Relaxed surfaces of W23Sn3Bi3 (Pma2)

Miller indices refer to the conventional cell with roughly a = 4.5 Å, b = 4.5 Å, c = 54.0 Å. A slab's termination, or an adsorbate's site, needn't be the most stable one. Unless it was free, the lattice is the bulk crystal's, which may come from another functional.

A (001) slab (6 Bi, 6 Sn and 46 W atoms), relaxed in r2SCAN+rVV10 with the first 50 atoms held:
58
Lattice="4.4848 0 0 0 4.486 0 0 0 65.1994" pbc="T T F"
W 3.364 1.118 12.168
W 1.121 3.368 12.168
W 1.121 1.121 13.649
W 3.364 3.365 13.649
W 3.364 1.122 15.259
W 1.121 3.364 15.259
W 1.121 1.121 16.8
W 3.364 3.365 16.8
W 3.364 1.122 18.393
W 1.121 3.365 18.393
W 1.121 1.122 19.963
W 3.364 3.365 19.963
W 3.364 1.122 21.545
W 1.121 3.365 21.545
W 1.121 1.121 23.119
W 3.364 3.365 23.119
W 3.364 1.121 24.696
W 1.121 3.365 24.696
W 1.121 1.122 26.273
W 3.364 3.365 26.273
W 3.364 1.121 27.851
W 1.121 3.365 27.851
W 1.121 1.121 29.426
W 3.364 3.365 29.426
W 3.364 1.121 31.002
W 1.121 3.365 31.002
W 1.121 1.121 32.579
W 3.364 3.365 32.579
W 3.364 1.121 34.157
W 1.121 3.365 34.157
W 1.121 1.121 35.733
W 3.364 3.365 35.733
W 3.364 1.121 37.309
W 1.121 3.365 37.309
W 1.121 1.121 38.89
W 3.364 3.365 38.89
W 3.364 1.121 40.461
W 1.121 3.365 40.461
W 1.121 1.121 42.052
W 3.364 3.365 42.052
W 3.364 1.121 43.596
W 1.121 3.365 43.596
W 1.121 1.121 45.207
W 3.364 3.365 45.207
W 3.364 1.123 46.682
W 1.121 3.363 46.682
Sn 1.121 1.12 48.528
Sn 3.364 3.366 48.528
Sn 1.121 1.118 51.448
Sn 3.364 3.368 51.448
Bi 1.121 1.035 7.432
Bi 3.364 3.451 7.432
Sn 1.121 1.124 10.377
Sn 3.364 3.362 10.377
Bi 1.121 1.032 54.751
Bi 3.364 3.454 54.751
Bi 1.121 1.222 57.801
Bi 3.364 3.264 57.801

A (001) slab (6 Bi, 6 Sn and 46 W atoms), relaxed in r2SCAN+rVV10 with the first 50 atoms held:
58
Lattice="4.4848 0 0 0 4.486 0 0 0 65.4126" pbc="T T F"
Bi 1.121 1.035 13.964
Bi 3.364 3.451 13.964
Sn 1.121 1.125 16.954
Sn 3.364 3.361 16.954
W 3.364 1.118 18.763
W 1.121 3.368 18.763
W 1.121 1.121 20.243
W 3.364 3.365 20.243
W 3.364 1.122 21.854
W 1.121 3.364 21.854
W 1.121 1.121 23.395
W 3.364 3.365 23.395
W 3.364 1.122 24.987
W 1.121 3.365 24.987
W 1.121 1.122 26.557
W 3.364 3.365 26.557
W 3.364 1.122 28.139
W 1.121 3.365 28.139
W 1.121 1.121 29.713
W 3.364 3.365 29.713
W 3.364 1.121 31.29
W 1.121 3.365 31.29
W 1.121 1.122 32.868
W 3.364 3.365 32.868
W 3.364 1.121 34.445
W 1.121 3.365 34.445
W 1.121 1.121 36.021
W 3.364 3.365 36.021
W 3.364 1.121 37.596
W 1.121 3.365 37.596
W 1.121 1.121 39.173
W 3.364 3.365 39.173
W 3.364 1.121 40.751
W 1.121 3.365 40.751
W 1.121 1.121 42.327
W 3.364 3.365 42.327
W 3.364 1.121 43.903
W 1.121 3.365 43.903
W 1.121 1.121 45.484
W 3.364 3.365 45.484
W 3.364 1.121 47.056
W 1.121 3.365 47.056
W 1.121 1.121 48.647
W 3.364 3.365 48.647
W 3.364 1.121 50.191
W 1.121 3.365 50.191
W 1.121 1.121 51.801
W 3.364 3.365 51.801
W 3.364 1.123 53.276
W 1.121 3.363 53.276
Bi 1.121 1.021 7.455
Bi 3.364 3.465 7.455
Bi 1.121 1.214 10.474
Bi 3.364 3.272 10.474
Sn 1.121 1.121 55.141
Sn 3.364 3.365 55.141
Sn 1.121 1.122 58.049
Sn 3.364 3.364 58.049

A (115) slab (24 Bi, 24 Sn and 184 W atoms), relaxed in r2SCAN+rVV10 with the first 88 atoms held:
232
Lattice="6.3433 0 0 3.1674 56.2468 0 0 0 26.7242" pbc="T T F"
W 3.17 53.117 11.114
W 6.342 53.117 11.114
Sn 3.171 19.788 11.235
Sn 6.347 19.787 11.239
W 4.757 48.132 11.302
W 7.928 48.132 11.302
W 1.588 14.767 11.416
W 4.758 14.767 11.414
W 3.171 43.143 11.489
W 6.343 43.143 11.489
W 3.174 9.879 11.631
W 6.345 9.879 11.631
W 4.757 38.184 11.684
W 7.929 38.184 11.685
W 1.588 4.88 11.815
W 4.76 4.88 11.815
Sn 3.17 33.036 11.823
Sn 6.346 33.035 11.827
W 3.17 56.142 12.003
W 6.342 56.142 12.003
Bi 3.114 22.963 12.109
Bi 6.404 22.929 12.222
W 4.757 51.159 12.192
W 7.928 51.159 12.192
W 3.171 46.171 12.379
W 6.343 46.171 12.379
W 3.174 12.905 12.521
W 6.345 12.905 12.52
W 4.758 41.19 12.568
W 7.929 41.19 12.568
W 1.588 7.905 12.704
W 4.76 7.905 12.704
W 3.172 36.191 12.752
W 6.344 36.191 12.752
W 3.175 2.921 12.892
W 6.346 2.921 12.892
Bi 6.284 25.927 12.978
Bi 3.234 25.892 13.095
W 4.757 54.182 13.08
W 7.928 54.182 13.08
W 3.171 49.198 13.268
W 6.343 49.198 13.268
Sn 3.175 16.091 13.458
Sn 6.345 16.091 13.456
W 4.758 44.214 13.457
W 7.929 44.214 13.457
W 1.589 10.913 13.588
W 4.76 10.913 13.588
W 3.172 39.215 13.64
W 6.344 39.215 13.64
W 3.175 5.95 13.782
W 6.346 5.95 13.782
W 4.756 34.324 13.853
W 7.933 34.323 13.859
W 1.589 0.962 13.969
W 4.761 0.962 13.969
Bi 3.112 29.29 13.966
Bi 6.406 29.256 14.083
W 3.171 52.223 14.157
W 6.343 52.223 14.157
Sn 3.176 18.892 14.282
Sn 6.343 18.894 14.278
W 4.758 47.237 14.345
W 7.929 47.237 14.345
W 1.587 13.873 14.457
W 4.761 13.873 14.459
W 3.172 42.249 14.532
W 6.344 42.249 14.532
W 3.175 8.984 14.674
W 6.346 8.984 14.674
W 4.758 37.29 14.728
W 7.93 37.29 14.727
W 1.589 3.986 14.858
W 4.761 3.986 14.858
Sn 3.175 32.141 14.87
Sn 6.342 32.142 14.866
W 3.171 55.248 15.046
W 6.343 55.248 15.046
Bi 6.286 22.069 15.152
W 4.758 50.264 15.235
W 7.929 50.264 15.235
Bi 3.233 22.035 15.265
W 3.172 45.277 15.422
W 6.344 45.277 15.422
W 3.174 12.011 15.563
W 6.347 12.011 15.564
W 4.758 40.296 15.611
W 7.93 40.296 15.611
Sn 3.176 17.588 7.342
Sn 6.343 17.558 7.303
Bi 3.139 31.528 7.606
W 4.783 45.948 7.589
W 7.907 45.902 7.568
W 1.582 12.709 7.663
W 4.766 12.716 7.663
W 3.172 41.046 7.729
W 6.333 41.024 7.73
W 4.818 36.64 7.786
W 7.87 36.637 7.789
W 3.174 7.671 7.903
W 6.346 7.67 7.903
Bi 6.396 31.343 7.92
W 1.587 2.689 8.092
W 4.761 2.688 8.092
W 1.594 15.344 8.228
W 4.754 15.347 8.231
Sn 3.174 20.444 8.298
Sn 6.356 20.405 8.292
W 3.17 53.954 8.271
W 6.341 53.959 8.265
W 4.618 48.886 8.391
W 8.073 49.18 8.431
Sn 6.342 34.287 8.52
Sn 3.174 34.368 8.479
W 3.165 44.085 8.451
W 6.348 44.075 8.462
W 3.174 10.784 8.595
W 6.346 10.78 8.599
W 4.753 39.146 8.596
W 7.928 39.147 8.593
W 1.589 5.814 8.784
W 4.76 5.814 8.784
W 3.174 0.839 8.969
W 6.345 0.837 8.968
Bi 3.259 23.812 9.037
Bi 6.235 23.666 9.104
W 4.764 52.106 9.136
W 7.921 52.08 9.13
W 3.141 47.059 9.332
W 6.356 47.097 9.302
W 3.174 13.727 9.526
W 6.346 13.729 9.526
W 4.756 42.098 9.522
W 7.929 42.097 9.514
W 1.588 8.808 9.642
W 4.76 8.808 9.642
W 3.171 37.147 9.735
W 3.174 3.826 9.843
W 6.346 3.827 9.843
W 6.343 37.143 9.761
Bi 6.436 26.619 9.933
W 4.756 55.087 10.026
W 7.927 55.086 10.026
Bi 3.09 26.709 10.101
W 3.185 50.116 10.241
W 6.342 50.101 10.193
Sn 3.173 16.897 10.309
Sn 6.346 16.896 10.295
Bi 3.211 30.366 10.39
W 4.761 45.1 10.434
W 7.921 45.092 10.441
W 1.588 11.776 10.549
W 4.76 11.776 10.55
W 3.171 40.133 10.626
W 6.343 40.125 10.622
Bi 6.31 30.26 10.721
W 3.174 6.842 10.76
W 6.346 6.842 10.76
W 4.75 35.201 10.781
W 7.937 35.202 10.776
W 1.589 1.853 10.944
W 4.76 1.853 10.944
W 1.589 6.991 15.732
W 4.761 6.991 15.731
W 3.173 35.349 15.76
W 6.344 35.355 15.77
W 3.175 2.022 15.915
W 6.346 2.022 15.915
W 4.757 53.293 16.099
W 7.928 53.292 16.101
Bi 6.434 25.163 16.267
W 3.176 48.313 16.29
W 6.334 48.324 16.283
Bi 3.108 25.017 16.381
W 4.759 43.317 16.534
W 7.944 43.298 16.486
W 1.589 9.958 16.643
W 4.761 9.958 16.643
Sn 3.175 15.071 16.717
Sn 6.346 15.071 16.715
W 3.173 38.342 16.693
W 6.343 38.342 16.694
W 3.175 5.017 16.83
W 6.347 5.017 16.829
Bi 3.25 28.441 16.843
W 4.775 33.477 16.93
W 7.912 33.48 16.923
W 1.589 0.053 17.018
W 4.761 0.053 17.018
Sn 3.175 18.004 17.065
Sn 6.356 18.012 17.062
Bi 6.31 28.593 17.08
W 3.17 51.324 17.206
W 6.345 51.326 17.213
W 4.771 46.319 17.423
W 7.897 46.36 17.39
W 1.589 12.8 17.558
W 4.761 12.801 17.556
W 3.183 41.312 17.591
W 6.337 41.332 17.594
W 3.175 7.973 17.705
W 6.347 7.973 17.704
W 4.754 36.418 17.772
W 7.931 36.425 17.774
W 1.589 3.038 17.892
W 4.761 3.038 17.892
Sn 3.162 31.322 17.986
W 3.17 54.313 18.081
W 6.341 54.312 18.083
Bi 6.438 21.057 18.224
Bi 3.09 21.061 18.253
W 6.49 44.24 18.292
W 3.019 44.533 18.338
W 4.762 49.342 18.262
W 7.923 49.332 18.273
W 3.175 11.032 18.436
W 6.346 11.033 18.437
Sn 6.352 31.545 18.538
W 4.761 39.478 18.478
W 7.928 39.484 18.47
W 1.589 6.127 18.597
W 4.761 6.125 18.597
W 3.169 34.55 18.609
W 6.347 34.511 18.637
W 3.175 1.179 18.769
W 6.347 1.181 18.768
W 4.75 52.466 18.956
W 7.931 52.462 18.956
Bi 6.269 23.995 19.096
W 3.204 47.461 19.136
W 6.32 47.514 19.155
Bi 3.283 23.965 19.262

A (115) slab (24 Bi, 24 Sn and 184 W atoms), relaxed in r2SCAN+rVV10 with the first 85 atoms held:
232
Lattice="6.3433 0 0 3.1674 56.2468 0 0 0 26.7387" pbc="T T F"
Bi 3.237 26.573 11.228
W 3.174 49.54 11.302
W 6.345 49.54 11.302
Sn 3.174 16.211 11.423
Sn 6.35 16.21 11.427
W 4.76 44.555 11.49
W 7.932 44.555 11.49
W 1.592 11.19 11.603
W 4.762 11.19 11.602
W 3.175 39.566 11.677
W 6.346 39.566 11.677
W 3.177 6.302 11.819
W 6.349 6.302 11.819
W 4.761 34.607 11.872
W 7.933 34.607 11.872
W 1.592 1.303 12.003
W 4.763 1.303 12.003
Sn 3.173 29.46 12.01
Sn 6.349 29.458 12.014
W 3.174 52.565 12.191
W 6.345 52.565 12.191
Bi 3.117 19.386 12.296
Bi 6.407 19.352 12.41
W 4.76 47.582 12.379
W 7.932 47.582 12.379
W 3.175 42.594 12.567
W 6.346 42.594 12.567
W 3.177 9.328 12.708
W 6.349 9.328 12.708
W 4.761 37.613 12.756
W 7.933 37.613 12.756
W 1.592 4.328 12.892
W 4.763 4.328 12.892
W 3.176 32.614 12.94
W 6.347 32.614 12.94
W 3.174 55.591 13.08
W 6.345 55.591 13.08
Bi 6.287 22.35 13.165
Bi 3.237 22.316 13.283
W 4.76 50.605 13.268
W 7.932 50.605 13.268
W 3.175 45.621 13.456
W 6.346 45.621 13.456
Sn 3.178 12.514 13.645
Sn 6.348 12.515 13.644
W 4.761 40.637 13.644
W 7.933 40.637 13.644
W 1.592 7.336 13.776
W 4.763 7.336 13.776
W 3.176 35.638 13.828
W 6.347 35.638 13.828
W 3.178 2.373 13.97
W 6.35 2.373 13.97
W 4.759 30.748 14.041
W 7.936 30.746 14.046
Bi 3.115 25.713 14.154
W 4.76 53.632 14.157
W 7.932 53.632 14.157
Bi 6.409 25.679 14.271
W 3.175 48.646 14.345
W 6.346 48.646 14.345
Sn 3.18 15.315 14.47
Sn 6.347 15.317 14.466
W 4.761 43.661 14.533
W 7.933 43.661 14.533
W 1.591 10.296 14.645
W 4.764 10.296 14.646
W 3.176 38.672 14.72
W 6.347 38.672 14.72
W 3.178 5.407 14.862
W 6.35 5.407 14.862
W 4.762 33.713 14.915
W 7.933 33.713 14.915
W 1.593 0.409 15.046
W 4.764 0.409 15.046
Sn 3.179 28.564 15.057
Sn 6.346 28.565 15.053
W 3.175 51.671 15.234
W 6.346 51.671 15.234
Bi 6.29 18.492 15.339
W 4.761 46.687 15.422
W 7.933 46.687 15.422
Bi 3.236 18.458 15.453
W 3.176 41.7 15.61
W 6.347 41.7 15.61
Sn 3.18 14.005 7.522
Sn 6.347 13.984 7.494
W 3.174 47.299 7.572
W 6.346 47.298 7.572
W 7.932 42.35 7.77
W 4.76 42.35 7.77
W 1.589 9.13 7.851
W 4.767 9.139 7.85
Bi 6.392 27.908 7.859
W 3.176 37.437 7.918
W 6.346 37.472 7.918
W 4.675 33.046 7.98
W 8.017 33.04 7.984
W 3.178 4.098 8.091
W 6.35 4.098 8.091
Bi 3.098 27.67 8.327
W 4.759 55.362 8.27
W 7.931 55.362 8.27
W 1.596 11.766 8.415
W 4.759 11.77 8.419
W 3.174 50.418 8.437
W 6.345 50.426 8.439
Sn 6.359 16.83 8.482
Sn 3.176 16.86 8.484
W 4.76 45.475 8.455
W 7.931 45.475 8.455
W 3.174 40.501 8.642
W 6.346 40.501 8.645
Sn 3.177 30.662 8.728
Sn 6.343 30.783 8.659
W 3.178 7.209 8.783
W 6.349 7.207 8.786
W 4.763 35.562 8.782
W 7.929 35.56 8.78
W 1.592 2.239 8.972
W 4.763 2.239 8.972
W 6.345 53.518 9.15
Bi 3.266 20.202 9.214
W 3.174 53.519 9.15
Bi 6.242 20.109 9.295
W 4.76 48.49 9.305
W 7.931 48.49 9.305
W 3.174 43.49 9.517
W 6.346 43.491 9.517
W 3.177 10.15 9.714
W 6.349 10.152 9.714
W 4.758 38.522 9.708
W 7.935 38.522 9.708
W 1.592 5.23 9.83
W 4.763 5.23 9.83
W 6.345 33.565 9.919
W 3.178 0.252 10.029
W 6.349 0.252 10.029
W 3.175 33.557 9.957
Bi 6.433 23.064 10.128
W 4.759 51.506 10.196
W 7.931 51.506 10.196
Bi 3.087 23.096 10.272
W 3.174 46.502 10.434
W 6.346 46.502 10.434
Sn 3.177 13.319 10.494
Sn 6.35 13.32 10.483
W 4.76 41.526 10.627
W 7.932 41.526 10.627
W 1.591 8.199 10.737
W 4.763 8.199 10.737
Bi 6.307 26.757 10.656
W 3.175 36.545 10.806
W 6.347 36.556 10.811
W 3.178 3.267 10.948
W 6.349 3.267 10.948
W 4.779 31.619 10.974
W 7.913 31.622 10.968
W 4.76 54.518 11.128
W 7.931 54.519 11.128
W 3.177 8.413 15.738
W 6.35 8.412 15.739
W 4.762 36.736 15.776
W 7.933 36.736 15.776
W 1.592 3.414 15.919
W 4.764 3.414 15.919
W 3.177 31.768 15.948
W 6.348 31.784 15.961
W 3.174 54.695 16.096
W 6.346 54.695 16.096
W 4.761 49.724 16.291
W 7.932 49.724 16.291
Bi 6.446 21.608 16.459
W 3.175 44.718 16.527
W 6.347 44.718 16.528
Bi 3.122 21.423 16.567
W 4.761 39.735 16.703
W 7.933 39.735 16.702
W 1.592 6.376 16.831
W 4.764 6.376 16.83
Sn 3.178 11.489 16.902
Sn 6.349 11.492 16.903
W 3.176 34.773 16.873
W 6.347 34.774 16.875
W 3.178 1.441 17.017
W 6.35 1.441 17.017
Bi 3.278 24.826 17.128
W 4.785 29.905 17.129
W 7.91 29.908 17.121
Sn 6.372 14.431 17.248
Bi 6.327 25.007 17.216
W 4.76 52.733 17.206
W 7.932 52.734 17.206
Sn 3.192 14.423 17.252
W 3.175 47.734 17.418
W 6.347 47.733 17.418
W 4.761 42.715 17.585
W 7.933 42.715 17.585
W 1.592 9.217 17.731
W 4.764 9.218 17.729
W 3.176 37.746 17.757
W 6.347 37.747 17.756
W 3.178 4.395 17.893
W 6.35 4.395 17.893
W 4.757 32.851 17.959
W 7.937 32.855 17.96
Sn 3.17 27.723 18.079
W 4.76 55.716 18.081
W 7.932 55.717 18.081
W 4.758 45.804 18.288
W 7.936 45.805 18.288
W 3.175 50.743 18.271
W 6.346 50.744 18.27
Bi 3.094 17.477 18.443
Bi 6.439 17.494 18.4
W 3.175 40.868 18.463
W 6.347 40.87 18.464
W 3.179 7.455 18.621
W 6.349 7.456 18.621
W 4.766 35.908 18.644
W 7.929 35.909 18.644
W 1.592 2.55 18.785
W 4.764 2.549 18.785
Sn 6.365 27.979 18.753
W 3.173 30.99 18.798
W 6.35 30.953 18.836
W 3.174 53.862 18.952
W 6.346 53.862 18.952
W 4.761 48.923 19.153
W 7.932 48.923 19.153
Bi 6.279 20.428 19.29
Bi 3.291 20.378 19.45

A (114) slab (24 Bi, 24 Sn and 184 W atoms), relaxed in r2SCAN+rVV10 with the first 86 atoms held:
232
Lattice="6.3433 0 0 -0.0034 55.4362 0 0 0 27.1325" pbc="T T F"
W 0.001 45.304 11.423
W 3.173 45.304 11.423
W 1.589 10.891 11.478
W 4.761 10.891 11.478
Sn 0.004 32.158 11.592
Sn 3.172 32.159 11.588
Sn 0.005 18.897 11.733
Sn 3.172 18.898 11.728
W 1.587 53.341 11.683
W 4.758 53.341 11.683
W 0.004 5.946 11.944
W 3.176 5.946 11.944
W 1.588 40.34 11.885
W 4.759 40.341 11.885
W 0.001 48.375 12.144
W 3.173 48.375 12.144
W 1.59 13.894 12.185
W 4.76 13.894 12.183
W 0.002 35.359 12.343
W 3.174 35.359 12.343
W 1.59 0.976 12.405
W 4.762 0.976 12.405
Bi 3.116 22.116 12.427
Bi 0.062 22.089 12.542
W 1.588 43.409 12.606
W 4.759 43.409 12.606
W 0.004 9.025 12.668
W 3.176 9.025 12.668
W 0.001 51.444 12.866
W 3.173 51.444 12.866
W 1.59 4.044 13.126
W 4.762 4.044 13.126
Bi 6.285 25.123 13.132
W 0.002 38.428 13.064
W 3.174 38.428 13.064
Bi 3.236 25.095 13.251
W 1.588 46.477 13.327
W 4.759 46.477 13.327
W 0.004 12.096 13.39
W 3.176 12.096 13.39
W 4.757 33.556 13.545
W 1.591 33.555 13.55
W 0.001 54.513 13.588
W 3.173 54.513 13.587
W 1.59 7.113 13.848
W 4.762 7.113 13.848
W 0.002 41.506 13.788
W 3.174 41.506 13.788
Bi 3.114 28.536 13.934
W 1.588 49.548 14.049
W 4.759 49.548 14.049
Sn 0.003 15.329 14.149
Bi 0.064 28.508 14.053
Sn 3.176 15.328 14.151
W 0.005 2.147 14.309
W 3.176 2.147 14.309
W 1.588 36.565 14.255
W 4.76 36.565 14.255
W 0.002 44.578 14.51
W 3.174 44.578 14.51
W 1.59 10.165 14.565
W 4.762 10.165 14.565
Sn 0.001 31.433 14.676
Sn 3.177 31.432 14.68
Sn 0.002 18.172 14.816
Sn 3.178 18.171 14.821
W 1.588 52.615 14.77
W 4.759 52.615 14.77
W 0.005 5.22 15.032
W 3.176 5.22 15.032
W 1.588 39.615 14.972
W 4.76 39.615 14.972
W 0.002 47.649 15.232
W 3.174 47.649 15.232
W 1.589 13.169 15.27
W 4.763 13.168 15.272
W 0.003 34.633 15.43
W 3.175 34.634 15.43
W 1.591 0.25 15.492
W 4.763 0.25 15.492
Bi 6.288 21.39 15.514
Bi 3.235 21.363 15.629
W 1.588 42.683 15.694
W 4.76 42.683 15.694
W 0.005 8.299 15.756
W 3.176 8.299 15.756
Bi 3.143 30.431 7.42
W 1.643 35.605 7.391
W 4.711 35.609 7.388
Bi 0.052 30.33 7.792
W 3.196 42.859 7.813
W 6.32 42.913 7.833
W 1.569 8.533 7.89
W 4.78 8.53 7.889
Sn 0.005 16.505 7.951
Sn 3.179 16.502 7.972
W 1.346 38.078 8.11
W 5.003 38.08 8.109
W 1.562 50.95 8.093
W 4.781 50.909 8.066
Sn 0.004 33.31 8.182
Sn 3.178 33.308 8.198
W 0.005 3.535 8.34
W 3.172 3.533 8.347
W 1.797 11.689 8.473
W 4.552 11.699 8.474
W 0.129 45.853 8.465
W 3.039 46.214 8.494
W 1.729 53.934 8.739
Sn 0.015 19.389 8.758
Sn 3.172 19.409 8.77
W 1.613 41.079 8.786
W 4.738 41.074 8.805
W 4.611 54.221 8.76
W 0.003 6.712 8.869
W 3.177 6.716 8.856
W 1.567 14.317 8.964
W 4.789 14.325 8.974
W 3.184 49.116 9.037
W 6.332 49.137 9.05
W 1.579 1.744 9.31
W 4.768 1.72 9.302
Bi 3.259 22.814 9.316
W 0.003 36.161 9.335
W 3.176 36.205 9.302
Bi 6.236 22.685 9.382
W 0.003 9.753 9.547
W 1.623 44.111 9.511
W 4.743 44.144 9.484
W 3.176 9.712 9.59
W 6.331 52.189 9.741
W 3.202 52.152 9.776
W 1.59 4.78 10.023
W 4.76 4.777 10.024
W 3.173 39.186 9.954
Bi 0.086 25.667 10.056
W 0.005 39.212 10.051
Bi 3.086 25.767 10.22
W 1.573 47.213 10.25
W 4.758 47.194 10.2
W 0.004 12.747 10.317
Bi 3.213 29.436 10.262
W 3.176 12.778 10.367
W 1.596 34.28 10.433
W 4.755 34.277 10.435
W 0 55.24 10.469
W 3.158 55.261 10.515
Bi 6.315 29.334 10.633
W 0 42.23 10.723
W 3.182 42.223 10.739
W 1.584 7.831 10.781
W 4.767 7.83 10.78
Sn 0.006 15.969 10.972
Sn 3.174 15.976 10.977
W 1.58 50.256 10.98
W 4.77 50.25 10.983
W 0.006 2.868 11.241
W 3.172 2.866 11.243
W 1.586 37.321 11.202
W 4.763 37.322 11.202
W 0 50.726 15.916
W 3.172 50.712 15.919
W 0.002 37.721 16.136
W 3.178 37.723 16.134
W 1.593 3.321 16.19
W 4.761 3.317 16.194
Bi 0.092 24.443 16.433
W 1.578 45.772 16.393
W 4.766 45.767 16.398
W 3.179 11.345 16.469
W 6.338 11.35 16.47
Bi 3.112 24.506 16.6
W 3.166 53.805 16.643
W 1.606 32.845 16.718
W 4.744 32.845 16.726
W 0.005 53.798 16.652
W 1.597 6.339 16.897
Bi 3.22 27.954 16.894
W 0.005 40.789 16.903
W 3.188 40.767 16.861
W 4.765 6.36 16.959
Bi 6.279 27.817 17.025
W 4.771 48.812 17.119
W 1.587 48.832 17.165
W 0.002 1.418 17.402
W 3.177 1.42 17.409
W 1.589 35.86 17.362
W 4.762 35.857 17.363
Sn 0.012 14.456 17.462
Sn 3.166 14.457 17.47
W 1.575 9.386 17.638
Sn 3.165 17.413 17.645
Sn 6.34 17.418 17.642
W 0.013 43.835 17.637
W 3.15 43.873 17.6
W 4.764 9.351 17.692
W 4.73 51.904 17.847
Sn 0.008 30.79 17.921
W 1.6 51.87 17.878
W 3.191 4.455 18.131
W 6.336 4.458 18.131
W 1.581 38.902 18.069
W 4.771 38.885 18.069
W 0.008 33.976 18.344
W 0.012 46.887 18.321
W 3.162 46.904 18.337
W 1.584 12.212 18.435
W 4.763 12.256 18.432
Sn 3.165 30.935 18.352
W 3.172 33.997 18.376
Bi 0.095 20.521 18.644
W 1.738 41.823 18.623
W 4.61 42.074 18.64
W 1.59 54.934 18.568
W 4.751 54.926 18.577
W 0.221 7.419 18.714
W 2.951 7.547 18.73
Bi 3.091 20.55 18.654
W 3.303 49.851 18.861
W 6.217 50.136 18.885
W 3.177 37.087 19.043
W 4.762 2.644 19.098
W 1.589 2.652 19.087
W 0.003 37.085 19.053
W 1.564 45.116 19.308
W 4.786 45.08 19.286
W 3.231 10.504 19.412
W 6.297 10.53 19.42
Bi 6.262 23.498 19.35
Bi 3.276 23.508 19.502
W 0.028 53.103 19.533
W 3.151 53.146 19.549
